Relaxed surfaces of GeAlSrCaO6 (F-43m)

Miller indices refer to the conventional cell with roughly a = 7.5 Å. A slab's termination, or an adsorbate's site, needn't be the most stable one. Unless it was free, the lattice is the bulk crystal's, which may come from another functional.

A (211) slab (7 Al, 7 Ca, 7 Ge, 42 O and 7 Sr atoms), relaxed in r2SCAN+rVV10 with the first 26 atoms held:
70
Lattice="5.3114 0 0 0 13.0102 0 0 0 26.1372" pbc="T T F"
Ge 2.656 0 11.535
O 0 3.256 11.531
Ca 2.656 3.253 11.535
Al 2.656 6.505 11.535
O 0 9.755 11.54
Sr 2.656 9.758 11.535
O 1.332 1.081 12.3
O 3.98 1.081 12.3
O 1.324 7.592 12.304
O 3.987 7.592 12.304
Al 0 2.168 13.069
Sr 0 5.421 13.069
O 2.656 5.418 13.073
Ge 0 8.673 13.069
Ca 0 11.926 13.069
O 2.656 11.929 13.064
O 1.332 3.256 13.837
O 3.98 3.256 13.837
O 1.324 9.755 13.833
O 3.987 9.755 13.833
O 0 1.081 14.606
Sr 2.656 1.084 14.602
Ge 2.656 4.337 14.602
O 0 7.592 14.598
Ca 2.656 7.589 14.602
Al 2.656 10.842 14.602
O 2.649 7.769 7.255
O 2.88 1.088 7.481
Sr 2.677 5.564 8.336
Ca 2.663 12.125 8.475
Ge 2.571 8.747 8.625
Al 2.671 2.262 8.692
O 5.308 5.672 8.655
O 0.353 12.054 8.68
O 3.716 10.034 9.044
O 1.312 3.279 9.11
O 3.975 3.306 9.183
O 1.047 9.416 9.205
Ge 0.008 4.36 9.928
Al 5.26 10.767 9.913
O 2.615 1.098 10.044
Sr 5.291 1.101 10.007
O 2.822 7.557 9.974
Ca 5.3 7.477 10.183
O 1.364 5.389 10.787
O 3.98 5.366 10.835
O 1.349 11.87 10.75
O 3.991 11.958 10.772
O 1.345 5.433 15.348
O 3.949 5.482 15.333
O 4.036 11.908 15.311
O 1.384 11.99 15.384
Ca 5.31 3.303 15.992
O 2.754 3.283 16.145
Sr 0.003 9.755 16.1
O 2.66 9.764 16.111
Ge 5.279 0.018 16.229
Al 0.003 6.491 16.208
O 1.111 1.304 16.941
O 3.782 0.853 17.016
O 1.347 7.561 17.018
O 4.014 7.578 17.051
O 0.02 5.125 17.438
Al 2.597 2.07 17.462
Ge 2.669 8.613 17.5
O 0.172 11.79 17.546
Ca 2.604 11.746 17.627
Sr 2.673 5.291 17.805
O 2.675 3.116 18.801
O 2.676 9.73 18.766

A (211) slab (7 Al, 7 Ca, 7 Ge, 42 O and 7 Sr atoms), relaxed in r2SCAN+rVV10 with the first 30 atoms held:
70
Lattice="5.3114 0 0 0 13.0102 0 0 0 25.3727" pbc="T T F"
O 0 1.081 10.775
Sr 2.656 1.084 10.771
Ge 2.656 4.337 10.771
O 0 7.592 10.767
Ca 2.656 7.589 10.771
Al 2.656 10.842 10.771
O 1.332 5.418 11.535
O 3.98 5.418 11.535
O 1.324 11.929 11.54
O 3.987 11.929 11.54
Ge 0 0 12.304
Ca 0 3.253 12.304
O 2.656 3.256 12.3
Al 0 6.505 12.304
Sr 0 9.758 12.304
O 2.656 9.755 12.308
O 1.324 1.081 13.069
O 3.987 1.081 13.069
O 1.332 7.592 13.073
O 3.98 7.592 13.073
Al 2.656 2.168 13.837
O 0 5.418 13.842
Sr 2.656 5.421 13.837
Ge 2.656 8.673 13.837
O 0 11.929 13.833
Ca 2.656 11.926 13.837
O 1.324 3.256 14.606
O 3.987 3.256 14.606
O 1.332 9.755 14.602
O 3.98 9.755 14.602
Ge 2.635 0.077 7.765
O 0.216 3.436 7.773
Sr 2.683 9.876 7.775
O 5.301 10.075 7.854
Ca 2.513 3.127 7.992
Al 2.703 6.756 8.075
O 4.134 7.594 8.163
O 3.869 1.242 8.335
O 1.373 7.711 8.339
O 1.233 0.951 8.464
O 2.653 5.285 8.879
Al 5.279 2.198 9.143
O 2.799 11.88 9.137
Ge 0.002 8.802 9.193
Sr 0.006 5.37 9.31
Ca 0.014 11.916 9.454
O 1.351 3.245 10.022
O 3.958 3.29 9.97
O 3.865 9.608 10
O 1.315 9.782 10.028
Ca 0.005 7.618 15.219
Sr 5.301 1.121 15.294
Ge 5.304 4.347 15.443
O 2.674 7.656 15.428
Al 5.309 10.771 15.409
O 2.646 1.193 15.58
O 3.939 5.346 16.231
O 1.317 5.433 16.195
O 1.288 11.888 16.294
O 3.994 11.886 16.259
Ca 2.612 3.344 16.696
Al 2.657 6.439 16.703
O 0.001 9.442 16.708
Ge 2.645 12.862 16.693
O 0.097 3.093 16.787
Sr 2.657 9.643 16.958
O 1.987 7.417 18.126
O 3.416 7.434 18.091
O 2.677 0.458 18.407
O 2.875 1.806 18.418

A (311) slab (5 Al, 5 Ca, 5 Ge, 30 O and 5 Sr atoms), relaxed in r2SCAN+rVV10 with the first 20 atoms held:
50
Lattice="5.3114 0 0 -2.6557 8.808 0 0 0 26.1593" pbc="T T F"
O 1.324 3.607 11.1
O 3.987 3.607 11.1
Ca 0 8.007 11.099
O 2.656 8.009 11.094
Ge 0 4.804 11.665
Sr 0 1.601 12.231
O 2.656 1.599 12.236
O -1.324 6.002 12.23
O 1.324 6.002 12.23
Al 2.656 7.207 12.797
O 0 4.006 13.359
Ca 2.656 4.004 13.364
O -1.324 8.411 13.365
O 1.324 8.411 13.365
Ge 2.656 0.801 13.93
O 1.332 1.998 14.494
O 3.98 1.998 14.494
Sr 0 6.406 14.496
O 2.656 6.404 14.501
Al 0 3.203 15.062
O 0.015 5.698 6.922
O 0.034 4.373 7.07
Sr 2.655 1.011 7.772
O -0.003 1.058 7.817
Al -0.002 6.591 8.507
O -1.351 7.61 8.732
O 1.34 7.616 8.743
O 2.666 3.179 8.845
Ca -0.002 3.072 9.065
Ge 0 0.006 9.33
O -0.002 5.473 9.829
O 1.35 1.142 10.009
O 3.964 1.145 10.014
Sr 2.654 5.535 10.001
Al 2.654 2.404 10.548
Ca 0.029 0.089 15.159
O 2.428 0.09 15.717
O 1.255 4.432 15.706
O 3.976 4.264 15.768
Ge 2.835 5.638 16.283
Sr 2.619 2.422 16.777
O -0.875 6.54 16.864
O 1.731 7.645 16.945
O 0.01 1.915 16.964
Al -0.105 8.127 17.345
Ca 0.124 4.717 17.683
Ge 5.026 0.351 17.908
O 2.418 4.916 17.873
O 3.432 0.608 18.469
O -1.449 8.629 18.48

A (100) slab (3 Al, 3 Ca, 3 Ge, 18 O and 3 Sr atoms), relaxed in r2SCAN+rVV10 with the first 10 atoms held:
30
Lattice="5.3114 0 0 0 5.3114 0 0 0 24.7946" pbc="T T F"
Al 0 0 11.456
O 1.332 1.332 11.456
O 3.98 1.332 11.456
Ge 2.656 2.656 11.456
O 1.332 3.98 11.456
O 3.98 3.98 11.456
O 0 0 13.339
Sr 2.656 0 13.334
Ca 0 2.656 13.334
O 2.656 2.656 13.328
O 1.328 1.304 7.625
O 3.983 1.304 7.625
O 1.328 4.008 7.625
O 3.983 4.008 7.625
Ge 0 0 7.772
Al 2.656 2.656 7.759
Ca 2.656 0 9.531
O 0 0 9.581
Sr 0 2.656 9.559
O 2.656 2.656 9.574
Ge 0 0 15.239
O 1.325 1.326 15.2
O 3.986 1.326 15.2
Al 2.656 2.656 15.234
O 1.325 3.985 15.2
O 3.986 3.985 15.2
Ca 2.656 0 16.775
Sr 0 2.656 17.024
O 0 0 17.11
O 2.656 2.656 17.113

A (210) slab (7 Al, 7 Ca, 7 Ge, 42 O and 7 Sr atoms), relaxed in r2SCAN+rVV10 with the first 30 atoms held:
70
Lattice="7.5115 0 0 -3.7557 8.3981 0 0 0 27.9901" pbc="T T F"
O 0 0.842 11.892
O 3.756 0.837 11.901
O -1.883 5.039 11.897
Al 0 5.039 11.897
O 1.883 5.039 11.897
Ge 3.756 5.039 11.897
Sr 1.878 2.519 12.736
Ca 5.634 2.519 12.736
O 0 6.723 12.739
O 3.756 6.714 12.734
Al 0 0 13.576
O 1.883 0 13.576
Ge 3.756 0 13.576
O 5.628 0 13.576
O 0 4.197 13.581
O 3.756 4.201 13.572
O 0 1.684 14.418
O 3.756 1.675 14.414
Sr -1.878 5.879 14.416
Ca 1.878 5.879 14.416
Ge 0 3.359 15.256
O 1.873 3.359 15.256
Al 3.756 3.359 15.256
O 5.639 3.359 15.256
O 0 7.561 15.251
O 3.756 7.556 15.261
Ca 1.878 0.84 16.096
Sr 5.634 0.84 16.096
O 0 5.034 16.093
O 3.756 5.044 16.098
O 1.094 6.549 7.468
O -1.925 6.495 8.098
O 2.249 6.164 8.326
Ge -0.271 6.892 8.641
O 0.074 2.851 8.701
Al 3.927 6.88 8.727
O 3.667 0.045 9.343
O 0.052 0.044 9.366
Sr -1.84 4.124 9.437
Ca 1.757 4.137 9.611
O 0.009 5.805 10.02
Ge 0.011 1.699 10.106
O 5.582 1.728 10.191
O 1.913 1.776 10.231
O 3.862 5.877 10.162
Al 3.736 1.598 10.335
O 3.733 3.399 10.871
O -0.032 3.356 11.129
Sr 1.901 7.608 11.073
Ca -1.957 7.681 11.295
O -1.874 6.655 16.936
Al -0.013 6.677 16.92
Ge 3.762 6.707 16.932
O 1.873 6.8 16.899
O 3.743 2.486 17.004
O -0.013 2.657 16.992
O 0.165 0.004 17.712
O 3.669 0.113 17.716
Ca 5.527 4.202 17.697
Sr 1.935 4.276 17.913
Al 0.059 1.603 18.375
O 0.051 5.958 18.649
O 3.669 6.041 18.658
O 5.894 1.546 18.843
Ge 3.691 1.677 18.829
O 1.721 1.792 18.914
Ca 1.725 7.602 19.147
O 3.966 3.361 19.297
Sr -1.793 7.427 19.375
O 3.797 0.473 20.16

A (311) slab (20 Al, 20 Ca, 20 Ge, 120 O and 20 Sr atoms), relaxed in r2SCAN+rVV10 with the first 80 atoms held:
200
Lattice="10.6228 0 0 -5.3114 17.6159 0 0 0 26.1593" pbc="T T F"
O 1.324 3.607 11.1
O 3.987 3.607 11.1
O 6.636 3.607 11.1
O 9.299 3.607 11.1
Ca 0 8.007 11.099
O 2.656 8.009 11.094
Ca 5.311 8.007 11.099
O 7.967 8.009 11.094
O -1.332 12.415 11.1
O 1.332 12.415 11.1
O 3.98 12.415 11.1
O 6.643 12.415 11.1
Ca -2.656 16.815 11.099
O 0 16.817 11.094
Ca 2.656 16.815 11.099
O 5.311 16.817 11.094
Ge 0 4.804 11.665
Ge 5.311 4.804 11.665
Ge -2.656 13.612 11.665
Ge 2.656 13.612 11.665
Sr 0 1.601 12.231
O 2.656 1.599 12.236
Sr 5.311 1.601 12.231
O 7.967 1.599 12.236
O -1.324 6.002 12.23
O 1.324 6.002 12.23
O 3.987 6.002 12.23
O 6.636 6.002 12.23
Sr -2.656 10.409 12.231
O 0 10.407 12.236
Sr 2.656 10.409 12.231
O 5.311 10.407 12.236
O -3.98 14.81 12.23
O -1.332 14.81 12.23
O 1.332 14.81 12.23
O 3.98 14.81 12.23
Al 2.656 7.207 12.797
Al 7.967 7.207 12.797
Al 0 16.014 12.797
Al 5.311 16.014 12.797
O 0 4.006 13.359
Ca 2.656 4.004 13.364
O 5.311 4.006 13.359
Ca 7.967 4.004 13.364
O -1.324 8.411 13.365
O 1.324 8.411 13.365
O 3.987 8.411 13.365
O 6.636 8.411 13.365
O -2.656 12.814 13.359
Ca 0 12.812 13.364
O 2.656 12.814 13.359
Ca 5.311 12.812 13.364
O -3.98 17.219 13.365
O -1.332 17.219 13.365
O 1.332 17.219 13.365
O 3.98 17.219 13.365
Ge 2.656 0.801 13.93
Ge 7.967 0.801 13.93
Ge 0 9.609 13.93
Ge 5.311 9.609 13.93
O 1.332 1.998 14.494
O 3.98 1.998 14.494
O 6.643 1.998 14.494
O 9.291 1.998 14.494
Sr 0 6.406 14.496
O 2.656 6.404 14.501
Sr 5.311 6.406 14.496
O 7.967 6.404 14.501
O -1.324 10.806 14.494
O 1.324 10.806 14.494
O 3.987 10.806 14.494
O 6.636 10.806 14.494
Sr -2.656 15.214 14.496
O 0 15.212 14.501
Sr 2.656 15.214 14.496
O 5.311 15.212 14.501
Al 0 3.203 15.062
Al 5.311 3.203 15.062
Al -2.656 12.011 15.062
Al 2.656 12.011 15.062
O 0.044 5.696 6.923
O 5.352 5.697 6.924
O -2.663 14.505 6.922
O 2.652 14.505 6.922
O 0.089 4.371 7.074
O 5.401 4.372 7.072
O -2.657 13.18 7.069
O 2.65 13.179 7.071
Sr 2.658 1.012 7.773
Sr 7.964 1.012 7.772
O 0.002 1.059 7.817
O 5.31 1.056 7.813
Sr -0.001 9.82 7.772
Sr 5.315 9.82 7.773
O -2.659 9.864 7.814
O 2.655 9.867 7.817
Al -0.004 6.592 8.506
Al 5.307 6.591 8.508
Al -2.654 15.399 8.508
Al 2.658 15.4 8.506
O -1.359 7.603 8.723
O 1.332 7.624 8.747
O 3.953 7.603 8.727
O 6.643 7.621 8.749
O -3.995 16.425 8.742
O -1.305 16.415 8.735
O 1.316 16.426 8.738
O 4.007 16.418 8.733
O 2.687 3.181 8.848
O 7.983 3.178 8.843
O -0.004 11.986 8.843
O 5.322 11.989 8.848
Ca -0.009 3.073 9.068
Ca 5.309 3.069 9.062
Ca -2.651 11.877 9.062
Ca 2.654 11.881 9.068
Ge 0.001 0.006 9.329
Ge 5.312 0.006 9.329
Ge -2.656 8.814 9.329
Ge 2.656 8.814 9.329
O -0.003 5.475 9.829
O 5.308 5.471 9.83
O -2.656 14.279 9.83
O 2.656 14.283 9.828
O 1.345 1.149 10.009
O 3.959 1.139 10.01
O 6.656 1.147 10.009
O 9.271 1.14 10.012
Sr 2.651 5.535 10.001
Sr 7.967 5.534 9.999
O -1.301 9.944 10.007
O 4.01 9.946 10.008
O 1.314 9.959 10.014
O 6.625 9.958 10.011
Sr 0.003 14.342 9.999
Sr 5.309 14.343 10.001
Al 7.966 2.405 10.549
Al 0.001 11.213 10.549
Al 5.309 11.21 10.55
Al 2.651 2.402 10.55
Ca -0.025 0.09 15.202
Ca 2.63 8.898 15.202
Ca 5.294 0.138 15.287
Ca -2.673 8.946 15.287
O 3.904 4.315 15.542
O 6.615 4.444 15.523
O 6.56 13.123 15.542
O -1.352 13.252 15.523
O 2.46 0.02 15.718
O 9.243 4.217 15.734
O 5.116 8.828 15.718
O 1.276 13.025 15.735
O 7.79 0.001 15.795
O -0.177 8.809 15.795
O 1.116 4.29 15.971
O 3.772 13.098 15.971
Ge 8.063 5.452 16.2
Ge 0.096 14.259 16.2
Ge 3.067 5.72 16.283
Ge 5.722 14.528 16.283
Sr 2.617 2.531 16.75
O 2.072 7.206 16.73
Sr 5.273 11.339 16.749
O 4.728 16.014 16.73
O 5.297 2.323 16.751
Sr 7.927 2.397 16.76
O -2.67 11.13 16.751
Sr -0.04 11.205 16.76
O 4.75 6.435 16.867
O -1.223 6.622 16.944
O -3.218 15.243 16.867
O 1.433 15.43 16.944
O 10.093 1.194 17.276
Al 5.167 8.076 17.331
O 2.127 10.003 17.276
Al -2.8 16.885 17.331
Al -0.502 8.155 17.436
Al 2.154 16.963 17.436
O 6.759 8.72 17.741
O -1.208 17.528 17.741
O 7.434 4.946 17.784
O -0.533 13.754 17.784
O 2.806 4.885 17.879
Ca 0.633 5.408 17.893
O 5.462 13.693 17.879
Ca 3.289 14.216 17.893
Ca 5.157 4.469 18.064
Ge 2.284 8.45 18.061
Ca -2.81 13.278 18.064
Ge 4.939 17.257 18.061
O 6.692 0.648 18.313
Ge 5.081 1.298 18.255
O -1.275 9.455 18.314
Ge -2.886 10.105 18.255
O 3.95 8.437 18.569
O -4.018 17.245 18.569
O 0.757 7.818 18.709
O 3.413 16.625 18.709
O 4.43 2.521 19.226
O 7.085 11.328 19.226
